Relaxed point defects in NdMg (Pm-3m)

Each is one defect in a periodic cell, named by the atoms that it adds and removes. Nearby atoms may have rearranged, and its site needn't be the most stable one. Unless it was free, the lattice is the bulk crystal's, which may come from another functional.

One interstitial H atom (HMg4Nd4), relaxed in r2SCAN with the lattice free:
9
Lattice="-3.8289 -3.8289 -3.9926 -3.8289 -3.8289 3.9926 -3.8289 3.8289 3.9926" pbc="T T T"
Mg -5.657 -5.655 -1.887
Nd -3.678 -3.676 -0.12
H -1.828 -1.826 -0.12
Mg -5.657 -5.655 1.647
Mg -5.657 -1.826 1.876
Nd -7.507 -3.804 3.873
Nd -3.807 -3.804 3.873
Nd -3.807 0.153 3.873
Mg -5.657 -1.826 5.869
